Relaxed structures from a DFT study of these cases:
- N on O's site with added H near the interface of amorphous Al2O3 on amorphous InGaZnO4
- N on O's site near the interface of amorphous Al2O3 on amorphous InGaZnO4

They can include metastable forms and reference structures, such as a clean host or a free molecule. Learned potentials proposed many of the starting structures, and made any amorphous part.

A periodic cell (Al52Ga20HIn20NO157Zn20, charge +4), relaxed in r2SCAN:
271
Lattice="11 0 0 0 11 0 0 0 25.6374" pbc="T T T"
O 7.492 9.339 0.226
O 0.558 10.154 0.222
In 2.509 3.865 0.408
In 9.467 9.781 0.496
Zn 3.465 0.616 0.694
Zn 6.311 10.661 0.819
O 5.952 7.139 0.944
In 3.637 7.488 1.01
O 5.727 3.097 1.125
Ga 5.609 5.071 1.078
O 3.805 5.382 1.127
O 1.503 7.873 1.139
O 9.138 4.261 1.28
In 0.273 6.213 1.269
O 3.536 9.856 1.525
O 10.884 1.203 1.604
Zn 10.723 3.113 1.553
O 2.92 2.204 1.663
Zn 1.645 9.713 1.868
O 0.952 4.449 2.223
O 8.576 7.121 2.317
N 9.753 7.232 2.543
O 8.992 10.293 2.538
O 5.891 0.236 2.573
Ga 5.968 2.109 2.62
O 6.402 5.222 2.853
Zn 8.142 4.157 2.972
O 4.285 7.639 3.003
Ga 10.419 0.315 3.155
O 7.698 2.193 3.197
In 6.396 7.33 3.165
Ga 2.921 2.056 3.48
O 0.571 9.772 3.494
In 4.346 9.815 3.514
O 1.159 6.761 3.613
O 4.702 2.597 3.881
O 2.949 0.31 4.018
Ga 1.422 4.865 3.971
Ga 10.915 8.062 4.017
In 7.534 10.67 4.082
O 6.202 9.096 4.232
O 1.706 2.996 4.445
Zn 3.005 7.099 4.382
O 9.31 4.136 4.524
Zn 5.158 4.925 4.503
O 3.241 5.187 4.625
O 10.199 1.234 4.699
Zn 8.361 2.309 5.03
O 7.655 6.872 5.15
Zn 1.813 10.172 5.08
O 3.213 8.814 5.19
Zn 10.931 3.027 5.548
O 6.433 3.846 5.494
Ga 5.439 2.282 5.605
H 6.725 6.863 5.585
O 6.706 0.957 5.652
O 0.766 4.942 5.784
O 10.641 8.106 5.763
O 8.67 10.11 5.78
O 5.308 6.507 6.03
In 8.284 4.999 6.089
In 2.625 4.044 6.417
O 3.885 2.234 6.556
In 4.664 8.34 6.737
O 0.986 10.662 6.748
In 9.95 0.425 6.849
O 9.286 2.503 6.808
Zn 0.264 6.49 6.789
In 8.731 8.24 6.751
Zn 2.407 1.029 7.197
O 1.184 2.628 7.195
O 4.503 10.407 7.157
O 9.395 6.276 7.412
Zn 5.613 5.411 7.647
O 1.718 7.49 7.574
In 6.557 10.851 7.593
O 6.86 8.682 7.672
O 7.371 4.513 7.914
Ga 0.928 9.123 7.869
O 3.96 4.426 7.957
O 8.456 0.353 8.378
O 6.027 1.862 8.46
Ga 4.351 2.679 8.546
O 10.17 8.928 8.457
In 8.019 2.592 8.55
O 4.264 8.258 8.84
O 3.287 1.123 8.997
In 0.304 3.074 9.034
Ga 3.948 10.165 8.986
Zn 8.525 5.562 9.116
O 2.072 9.713 9.241
O 10.973 1.003 9.251
Zn 2.418 7.387 9.385
O 5.923 6.109 9.459
O 9.46 3.827 9.617
In 6.294 8.189 9.721
O 5.688 10.382 9.774
Zn 1.66 0.395 10.058
O 1.802 3.946 10.059
Ga 10.049 7.937 10.078
O 8.328 7.157 10.214
O 0.513 6.895 10.331
In 9.394 0.204 10.381
O 4.57 3.369 10.376
Zn 6.021 1.248 10.495
O 7.912 1.733 10.587
Ga 4.751 5.237 10.556
O 3.246 6.396 10.79
Ga 2.926 2.985 11.251
O 9.801 9.376 11.252
O 2.11 1.393 11.595
In 1.243 5.378 11.639
In 9.103 3.007 11.752
O 3.373 9.352 11.828
Zn 7.526 6.404 12.004
Ga 4.202 7.529 12.021
O 5.886 8.49 11.967
O 5.173 1.236 12.213
O 5.425 5.946 12.174
O 10.083 1.027 12.307
O 10.952 3.688 12.252
O 8.094 4.663 12.442
Zn 4.946 10.347 12.388
O 2.859 4.208 12.581
Ga 0.84 1.247 12.905
Ga 9.792 8.979 13.06
O 8.287 7.833 13.234
Ga 2.242 9.121 13.283
O 0.509 8.28 13.389
Zn 4.338 4.882 13.535
O 3.193 7.358 13.52
Ga 5.957 2.013 13.649
O 7.837 2.199 13.687
O 0.59 5.608 13.651
Ga 6.665 8.488 13.793
O 1.441 10.76 13.819
O 5.879 3.805 14.032
Al 0.008 4.004 14.067
Al 7.704 4.123 14.082
O 6.218 10.24 14.063
O 0.673 2.349 14.341
O 9.498 10.059 14.522
Al 0.621 7.005 14.631
In 9.301 1.164 14.839
O 9.375 3.83 14.862
O 7.423 5.633 15.068
O 3.046 9.277 15.082
O 5.708 7.662 15.245
O 5.319 1.49 15.35
Al 3.589 7.554 15.326
O 4.095 5.735 15.366
O 10.168 7.296 15.566
Al 1.852 10.476 15.563
O 3.015 3.411 15.748
Al 6.161 10.973 15.671
O 1.929 6.808 15.754
Al 5.792 5.774 15.868
O 0.626 4.26 15.997
Al 2.403 5.069 16.046
Al 8.624 6.549 16.047
Al 9.791 9.043 15.979
Al 1.346 2.52 16.057
O 7.808 0.36 16.23
O 2.183 1.002 16.276
O 8.163 8.32 16.335
Al 4.573 2.815 16.352
O 0.409 9.718 16.367
O 10.479 1.913 16.565
Al 9.79 3.638 16.691
O 5.71 4.162 16.791
O 5.513 9.811 16.821
Al 6.499 8.284 16.94
O 8.054 2.871 17.247
O 8.936 5.217 17.209
O 3.93 7.715 17.27
O 6.649 6.448 17.398
Al 7.265 4.39 17.618
O 2.689 10.201 17.742
Al 7.88 1.213 17.779
O 2.453 5.241 17.814
Al 4.151 9.357 17.837
O 4.249 1.963 17.858
O 1.513 2.606 18.038
Al 2.596 1.072 18.106
Al 0.944 9.617 18.079
Al 2.706 6.904 18.292
O 10.315 3.585 18.534
Al 10.852 1.829 18.619
O 1.345 7.97 18.571
O 10.18 9.133 18.618
O 6.464 0.601 18.673
Al 1.181 4.314 18.689
O 6.752 8.557 18.73
O 9.273 0.877 18.805
O 0.823 0.243 18.854
Al 7.225 6.851 19.148
O 0.173 5.748 19.171
O 7.465 4.757 19.349
Al 9.46 5.081 19.29
Al 10.695 7.493 19.337
Al 5.047 1.56 19.395
O 8.956 6.859 19.354
O 4.56 9.393 19.638
Al 9.46 10.35 19.666
Al 6.38 10.036 19.765
O 3.347 0.919 19.858
O 3.527 6.755 19.866
O 2.068 4.195 20.285
O 5.876 2.869 20.407
O 5.991 6.449 20.375
O 0.442 1.978 20.467
O 7.974 10.174 20.534
Al 0.931 0.259 20.732
Al 6.126 4.685 20.732
Al 4.851 7.811 20.689
O 5.563 0.375 20.912
O 2.053 9.824 20.903
Al 3.739 10.513 20.927
Al 3.008 5.512 21
O 9.676 4.779 21.078
O 0.053 7.591 21.074
O 10.405 10.439 21.115
Al 1.385 3.044 21.435
O 6.173 8.781 21.549
Al 6.489 1.723 21.674
O 4.432 4.693 21.743
Al 0.114 5.837 21.784
Al 1.67 8.199 21.767
O 1.88 6.354 22.028
O 3.644 8.219 21.993
Al 7.628 9.527 22.126
O 8.19 2.157 22.177
Al 8.726 3.901 22.239
O 7.134 4.752 22.271
O 2.768 2.413 22.389
O 0.936 0.507 22.613
O 0.633 4.099 22.567
O 3.844 10.891 22.783
Al 4.159 3.353 22.878
Al 10.642 10.203 22.853
O 9.101 9.053 23.018
O 7.09 0.006 23.131
O 5.58 2.269 23.109
Al 2.469 0.894 23.27
O 0.811 8.888 23.309
O 10.341 6.1 23.376
Al 4.197 8.031 23.617
Al 8.349 1.206 23.723
Al 6.671 5.731 23.665
Al 5.355 10.836 23.709
O 9.276 3.846 23.942
Al 9.471 7.498 23.853
O 5.295 6.722 23.969
Al 0.021 4.384 24.166
O 7.787 7.026 24.207
O 9.846 0.364 24.306
O 5.391 9.183 24.346
O 4.067 3.441 24.64
O 2.889 8.104 24.753
O 2.169 0.929 24.958
Al 5.661 2.547 25.015
Al 1.135 8.52 25.039
O 7.53 2.02 25.069
O 6.641 4.611 25.072
Al 6.535 7.98 25.105
O 5.192 0.755 25.256
O 0.37 2.84 25.253
O 1.105 5.296 25.257
Al 0.445 1.022 25.449
O 10.296 7.927 25.385
Ga 8.245 3.699 25.453

A periodic cell (Al52Ga20HIn20NO157Zn20, charge +2), relaxed in r2SCAN:
271
Lattice="11 0 0 0 11 0 0 0 25.6374" pbc="T T T"
O 7.528 9.542 0.152
O 0.343 10.041 0.291
In 2.465 3.936 0.471
Zn 3.415 0.589 0.704
Zn 6.66 0.095 0.769
O 5.9 7.183 0.828
In 9.41 9.27 0.97
O 5.718 3.136 1.089
Ga 5.63 5.136 1.053
O 3.818 5.405 1.145
In 3.592 7.508 1.051
O 1.446 7.788 1.131
O 9.187 4.252 1.219
In 0.025 6.197 1.296
O 2.94 2.217 1.648
Zn 10.771 3.098 1.559
O 3.438 9.844 1.569
O 10.98 1.208 1.661
Zn 1.552 9.629 1.866
O 0.966 4.476 2.229
O 8.529 7.702 2.151
O 5.961 0.339 2.543
Ga 6.02 2.226 2.629
O 8.924 10.521 2.612
O 6.467 5.311 2.804
N 9.661 6.972 2.758
Zn 8.307 4.409 2.973
In 6.608 7.445 3.046
O 4.414 7.662 2.997
Ga 10.469 0.346 3.191
O 7.735 2.429 3.167
Ga 2.94 2.06 3.465
O 0.5 9.737 3.495
In 4.371 9.849 3.484
O 1.291 6.793 3.717
O 4.714 2.648 3.863
Ga 10.813 7.893 3.947
Ga 1.492 4.919 3.959
O 2.968 0.333 4.07
In 7.511 10.717 4.122
O 6.2 9.15 4.281
O 1.756 3.034 4.443
Zn 5.231 5.079 4.437
Zn 3.104 7.142 4.38
O 9.37 4.142 4.594
O 3.318 5.205 4.635
O 10.238 1.246 4.753
Zn 8.452 2.349 4.975
Zn 1.77 10.096 5.012
O 7.683 6.927 5.185
O 3.272 8.863 5.202
O 6.408 3.987 5.528
O 6.772 1.105 5.615
Ga 5.474 2.4 5.564
Zn 10.987 3.074 5.55
H 6.743 6.922 5.585
O 10.659 8.17 5.732
O 0.832 4.96 5.803
O 8.55 10.2 5.941
In 8.299 5.044 6.093
O 5.336 6.556 6.061
In 2.69 4.076 6.399
O 3.946 2.258 6.554
Zn 0.304 6.539 6.722
In 8.779 8.252 6.75
In 4.736 8.402 6.708
O 1.028 10.674 6.731
In 10.007 0.463 6.887
O 9.345 2.52 6.856
Zn 2.459 1.038 7.125
O 1.244 2.636 7.184
O 4.66 10.454 7.181
O 9.446 6.294 7.419
In 6.72 10.868 7.463
Zn 5.647 5.426 7.632
O 1.741 7.507 7.579
O 6.929 8.705 7.733
O 7.41 4.532 7.935
Ga 0.966 9.142 7.852
O 4 4.432 7.978
O 8.507 0.387 8.438
O 6.074 1.84 8.479
Ga 4.396 2.669 8.517
O 10.214 8.959 8.474
In 8.053 2.614 8.563
O 4.304 8.289 8.811
O 3.311 1.13 8.96
In 0.324 3.095 8.986
Ga 4.016 10.203 8.976
Zn 8.579 5.584 9.112
O 2.127 9.729 9.218
O 0 1.026 9.277
Zn 2.465 7.433 9.377
O 5.94 6.118 9.467
O 9.5 3.848 9.633
In 6.305 8.197 9.723
Zn 1.698 0.407 10.026
O 5.624 10.375 9.981
O 1.806 3.944 10.061
Ga 10.075 7.958 10.079
O 8.359 7.164 10.228
In 9.426 0.228 10.419
O 4.589 3.352 10.367
O 0.538 6.924 10.361
Zn 6.041 1.304 10.491
Ga 4.756 5.225 10.529
O 7.94 1.758 10.619
O 3.258 6.393 10.772
Ga 2.937 2.977 11.233
O 9.817 9.387 11.275
O 2.124 1.383 11.59
In 1.266 5.387 11.636
In 9.13 3.039 11.749
O 3.379 9.303 11.832
Zn 7.512 6.402 11.991
Ga 4.206 7.494 12.034
O 5.906 8.427 11.982
O 5.178 1.241 12.212
O 5.416 5.905 12.17
Zn 5.011 10.324 12.187
O 10.959 3.724 12.256
O 10.098 1.044 12.372
O 8.077 4.66 12.444
O 2.871 4.198 12.566
Ga 0.878 1.24 12.925
Ga 9.8 8.947 13.073
O 8.293 7.81 13.245
Ga 2.265 9.11 13.294
O 0.522 8.271 13.415
Zn 4.341 4.856 13.537
O 3.194 7.327 13.533
Ga 5.949 1.989 13.66
O 7.828 2.192 13.71
O 0.644 5.604 13.674
Ga 6.668 8.481 13.798
O 1.462 10.749 13.836
O 5.875 3.783 14.047
O 6.243 10.235 14.042
Al 0.03 4.01 14.068
Al 7.7 4.106 14.081
O 0.759 2.39 14.32
O 9.498 10.022 14.535
Al 0.637 6.997 14.657
In 9.282 1.119 14.817
O 9.389 3.843 14.846
O 7.414 5.614 15.065
O 3.053 9.252 15.091
O 5.701 7.643 15.241
Al 3.601 7.532 15.335
O 5.312 1.466 15.363
O 4.095 5.712 15.373
O 10.171 7.268 15.582
Al 1.868 10.454 15.586
Al 6.155 10.941 15.656
O 3.02 3.396 15.764
O 1.939 6.796 15.788
Al 5.789 5.748 15.873
O 0.629 4.252 16.026
Al 8.618 6.521 16.045
Al 9.788 9.017 16
Al 1.348 2.509 16.054
Al 2.411 5.052 16.064
O 7.799 0.322 16.227
O 2.183 0.992 16.279
O 8.156 8.289 16.332
Al 4.567 2.785 16.369
O 0.411 9.694 16.364
O 10.472 1.892 16.507
Al 9.776 3.607 16.676
O 5.699 4.137 16.798
O 5.5 9.785 16.805
Al 6.491 8.262 16.939
O 8.035 2.83 17.23
O 8.903 5.179 17.202
O 3.934 7.69 17.282
O 6.63 6.432 17.393
Al 7.251 4.346 17.624
O 2.682 10.178 17.715
Al 7.859 1.174 17.776
O 2.474 5.211 17.833
Al 4.147 9.338 17.838
O 4.234 1.94 17.877
O 1.493 2.588 18.037
Al 2.58 1.052 18.114
Al 0.938 9.595 18.078
Al 2.692 6.886 18.293
O 10.28 3.539 18.515
Al 10.84 1.806 18.635
O 1.333 7.953 18.555
O 10.16 9.107 18.595
O 6.443 0.565 18.666
Al 1.141 4.306 18.655
O 6.746 8.543 18.72
O 0.822 0.225 18.834
O 9.27 0.84 18.777
O 0.107 5.742 18.993
Al 7.194 6.83 19.149
O 7.442 4.733 19.345
Al 9.433 5.058 19.266
Al 10.675 7.457 19.307
Al 5.034 1.521 19.416
O 8.923 6.838 19.367
O 4.536 9.37 19.628
Al 9.445 10.322 19.663
Al 6.358 9.998 19.787
O 3.315 0.883 19.865
O 3.463 6.753 19.892
O 1.932 4.226 20.307
O 5.94 6.422 20.347
O 5.87 2.836 20.404
O 0.415 1.949 20.454
O 7.959 10.192 20.532
Al 0.933 0.226 20.718
Al 6.088 4.657 20.736
Al 4.814 7.788 20.7
O 5.528 0.36 20.908
O 2.027 9.773 20.859
Al 3.711 10.469 20.948
O 9.697 4.719 21.037
Al 2.949 5.497 21.012
O 0.071 7.504 21.037
O 10.407 10.398 21.093
Al 1.322 3.018 21.456
O 6.17 8.78 21.477
Al 6.444 1.703 21.712
O 4.371 4.626 21.657
Al 0.09 5.793 21.841
Al 1.642 8.183 21.776
O 3.618 8.26 21.991
O 1.867 6.333 22.106
Al 7.599 9.537 22.122
O 8.143 2.159 22.172
Al 8.706 3.908 22.237
O 7.129 4.78 22.254
O 2.722 2.414 22.412
O 0.972 0.477 22.544
O 0.585 4.068 22.613
O 3.831 10.903 22.791
Al 4.102 3.381 22.89
Al 10.616 10.228 22.862
O 9.071 9.052 22.978
O 7.029 0.02 23.116
O 5.556 2.352 23.122
Al 2.442 0.881 23.302
O 10.159 6.046 23.319
O 0.763 8.87 23.307
Al 6.606 5.759 23.648
Al 4.136 7.904 23.616
Al 8.357 1.206 23.714
O 5.07 6.473 23.722
Al 5.312 10.752 23.75
Al 9.386 7.494 23.813
O 9.227 3.73 23.951
O 9.894 0.442 24.158
Al 10.967 4.247 24.228
O 7.659 7.12 24.17
O 5.37 9.07 24.274
O 3.974 3.427 24.654
O 2.844 8.09 24.76
O 2.063 0.739 24.975
Al 5.559 2.542 25.008
Al 1.062 8.45 25.047
O 7.493 1.925 25.129
O 6.658 4.642 25.06
O 5.14 0.741 25.243
Al 6.604 8.159 25.184
O 0.35 2.748 25.26
O 0.963 5.26 25.294
O 10.257 7.779 25.339
Al 0.326 0.906 25.466
Ga 8.192 3.648 25.479

A periodic cell (Al52Ga20HIn20NO157Zn20), relaxed in r2SCAN:
271
Lattice="11 0 0 0 11 0 0 0 25.6374" pbc="T T T"
Ga 8.335 3.624 0.089
O 9.684 4.875 0.142
O 7.624 9.468 0.218
O 0.348 9.994 0.288
In 2.573 3.974 0.4
Zn 6.974 0.216 0.704
Zn 3.544 0.586 0.674
O 5.787 7.163 0.67
O 5.836 3.193 1.143
Ga 5.745 5.263 1.081
In 10.969 6.19 1.082
In 3.674 7.512 1.088
In 9.433 9.07 1.138
O 3.896 5.373 1.332
O 1.502 7.766 1.285
Zn 10.832 3.079 1.518
O 3.072 2.256 1.61
O 3.404 9.852 1.587
O 0.33 1.131 1.716
O 8.907 2.827 1.671
Zn 1.523 9.77 1.859
O 0.877 4.574 2.23
O 5.867 0.292 2.372
N 9.669 7.384 2.487
O 8.79 10.66 2.491
Ga 5.832 2.123 2.57
H 1.465 7.201 2.726
O 6.506 5.549 2.877
Ga 10.368 0.407 3.07
O 4.357 7.73 3.115
Zn 8.488 6.052 3.286
Ga 2.842 2.057 3.397
O 0.387 9.808 3.49
In 4.316 9.922 3.485
Zn 8.787 2.96 3.555
O 1.276 6.924 3.686
O 7.131 2.113 3.887
O 4.604 2.693 3.877
Ga 1.443 4.905 3.928
Ga 10.664 8.054 3.935
Zn 5.077 4.684 3.952
O 2.89 0.375 4.086
In 7.417 10.948 4.181
In 6.061 7.372 4.331
O 1.685 3.04 4.393
O 9.34 4.58 4.368
O 10.086 1.531 4.51
O 3.274 5.184 4.529
Zn 3.131 7.114 4.515
O 6.053 9.426 4.504
Zn 1.61 10.209 5.018
O 7.883 6.889 5.161
O 3.008 8.902 5.174
Ga 5.703 2.416 5.507
O 8.801 10.091 5.55
Zn 0.059 3.066 5.6
O 6.159 4.235 5.592
O 10.66 8.101 5.736
O 0.888 5.016 5.786
O 6.596 0.906 5.986
In 8.283 4.946 6.095
O 4.949 6.858 6.103
In 2.782 4.016 6.325
In 9.775 0.626 6.522
O 4.108 2.306 6.58
In 8.713 8.277 6.688
O 0.844 10.784 6.727
Zn 0.305 6.562 6.76
O 9.644 2.74 7.009
In 3.885 8.372 7.012
Zn 2.669 0.96 7.123
O 1.413 2.585 7.15
Zn 5.588 5.421 7.376
O 4.139 10.452 7.371
O 9.447 6.296 7.452
O 1.74 7.723 7.626
In 6.343 10.851 7.715
O 7.015 8.832 7.835
O 7.371 4.481 7.9
Ga 0.804 9.334 7.903
O 3.941 4.513 7.994
O 8.43 0.457 8.186
Ga 4.37 2.74 8.544
In 8.045 2.586 8.553
O 10.09 9.033 8.572
O 6.035 1.907 8.66
In 0.218 3.098 8.801
O 3.267 1.22 9.128
Zn 8.544 5.535 9.09
O 4.158 8.38 9.113
O 5.837 6.166 9.254
Ga 3.842 10.277 9.274
O 1.911 9.8 9.37
O 10.908 1.133 9.465
Zn 2.22 7.631 9.605
O 9.427 3.827 9.676
In 6.276 8.176 9.696
O 5.666 10.439 9.861
O 1.671 3.912 10.019
In 9.32 -0.001 10.065
Zn 1.585 0.558 10.118
Ga 9.962 7.922 10.112
O 8.285 7.098 10.24
O 4.511 3.443 10.373
Ga 4.66 5.308 10.355
O 0.455 6.936 10.376
Zn 6.054 1.332 10.578
O 8.012 1.566 10.613
O 3.164 6.425 10.78
Ga 2.86 3.012 11.195
O 9.746 9.387 11.282
In 1.189 5.339 11.608
O 2.152 1.404 11.703
In 9.171 2.881 11.753
O 3.372 9.382 11.831
O 5.416 5.943 12.02
Zn 7.504 6.304 11.99
Ga 4.202 7.528 11.978
O 5.881 8.496 11.966
O 5.174 1.249 12.259
O 10.946 3.688 12.272
O 8.092 4.559 12.399
Zn 4.998 10.346 12.387
O 2.83 4.242 12.535
O 10.096 1.057 12.718
Ga 0.916 1.263 13.044
Ga 9.789 8.95 13.087
O 8.289 7.772 13.207
Ga 2.277 9.135 13.327
Zn 4.335 4.906 13.441
O 0.534 8.286 13.404
O 3.245 7.368 13.512
O 0.587 5.622 13.642
Ga 5.912 2.049 13.702
O 7.77 2.193 13.754
Ga 6.679 8.45 13.78
O 1.502 10.753 13.923
O 5.859 3.854 14.029
Al 0.058 4.006 14.069
Al 7.736 4.076 14.06
O 6.236 10.205 14.067
O 0.976 2.513 14.335
Al 0.642 6.996 14.643
O 9.476 9.948 14.577
In 9.294 1.08 14.778
O 9.422 3.816 14.835
O 7.454 5.595 15.035
O 3.099 9.243 15.11
O 5.727 7.616 15.225
O 4.116 5.704 15.348
Al 3.635 7.517 15.331
O 5.309 1.457 15.386
O 10.192 7.244 15.593
O 1.964 6.786 15.746
Al 1.925 10.437 15.67
Al 6.172 10.934 15.679
O 3.056 3.407 15.838
Al 5.817 5.688 15.832
Al 9.813 8.982 16.037
Al 1.386 2.523 16.087
O 0.651 4.274 16.073
Al 2.433 5.056 16.09
Al 8.636 6.492 16.053
O 7.819 0.305 16.222
O 2.22 1 16.321
O 10.514 1.881 16.449
Al 4.577 2.763 16.422
O 8.178 8.252 16.356
O 0.439 9.667 16.393
Al 9.807 3.577 16.668
O 5.733 4.1 16.788
O 5.517 9.752 16.8
Al 6.503 8.22 16.935
O 8.063 2.799 17.229
O 8.917 5.144 17.193
O 3.954 7.663 17.291
O 6.646 6.389 17.371
Al 7.277 4.311 17.628
O 2.704 10.152 17.696
Al 7.893 1.146 17.78
O 4.261 1.916 17.922
O 2.508 5.214 17.863
Al 4.173 9.31 17.852
O 1.517 2.588 18.073
Al 0.962 9.576 18.111
Al 2.601 1.044 18.154
Al 2.733 6.877 18.346
O 10.294 3.512 18.512
O 6.474 0.527 18.65
O 1.368 7.938 18.579
O 10.191 9.09 18.619
Al 10.877 1.805 18.692
Al 1.155 4.309 18.673
O 6.754 8.497 18.71
O 0.863 0.22 18.847
O 9.319 0.82 18.766
O 0.106 5.739 18.915
Al 7.206 6.788 19.15
Al 9.455 5.04 19.25
O 7.469 4.706 19.342
Al 10.695 7.43 19.323
O 8.936 6.819 19.363
Al 5.075 1.483 19.452
O 4.551 9.323 19.629
Al 9.483 10.317 19.684
Al 6.384 9.947 19.793
O 3.319 0.85 19.892
O 3.477 6.738 19.946
O 5.956 6.375 20.343
O 5.911 2.781 20.424
O 1.873 4.255 20.369
O 0.45 1.946 20.485
O 7.99 10.173 20.517
Al 0.992 0.22 20.736
Al 4.857 7.753 20.744
Al 6.119 4.605 20.765
O 2.052 9.74 20.85
O 5.538 0.306 20.872
O 9.761 4.685 20.995
O 0.111 7.448 21.045
Al 3.744 10.425 20.971
Al 2.961 5.479 21.065
O 10.451 10.403 21.105
O 6.228 8.753 21.449
Al 1.292 3.03 21.549
O 4.392 4.582 21.633
Al 6.517 1.591 21.751
Al 1.67 8.168 21.793
Al 0.119 5.74 21.894
O 8.206 2.13 22.017
O 3.656 8.28 22.018
Al 7.621 9.576 22.138
Al 8.761 3.885 22.201
O 1.898 6.327 22.168
O 7.185 4.768 22.268
O 1.035 0.478 22.54
O 2.74 2.448 22.468
O 0.54 4.061 22.713
O 3.878 10.917 22.79
Al 4.172 3.365 22.899
Al 10.642 10.245 22.884
O 7.007 0.059 23.029
O 9.1 9.055 22.977
O 5.626 2.358 23.107
Al 2.495 0.884 23.313
O 10.037 5.974 23.271
O 0.821 8.893 23.298
O 5.106 6.438 23.602
Al 4.174 7.883 23.643
Al 8.638 1.573 23.715
Al 6.661 5.733 23.689
Al 9.382 7.477 23.799
Al 5.364 10.787 23.764
O 9.234 3.344 23.867
O 9.992 0.49 24.154
O 7.666 7.139 24.189
O 5.402 9.086 24.263
Al 10.866 4.289 24.389
O 4.113 3.473 24.662
O 2.874 8.07 24.807
O 2.138 0.675 24.981
Al 5.706 2.585 25.01
Al 1.101 8.478 25.045
O 7.519 1.896 25.12
O 6.77 4.617 25.111
O 5.21 0.779 25.241
O 1.206 5.285 25.186
Al 6.626 8.193 25.192
O 0.459 2.729 25.299
O 10.358 7.77 25.256
Al 0.415 0.885 25.484
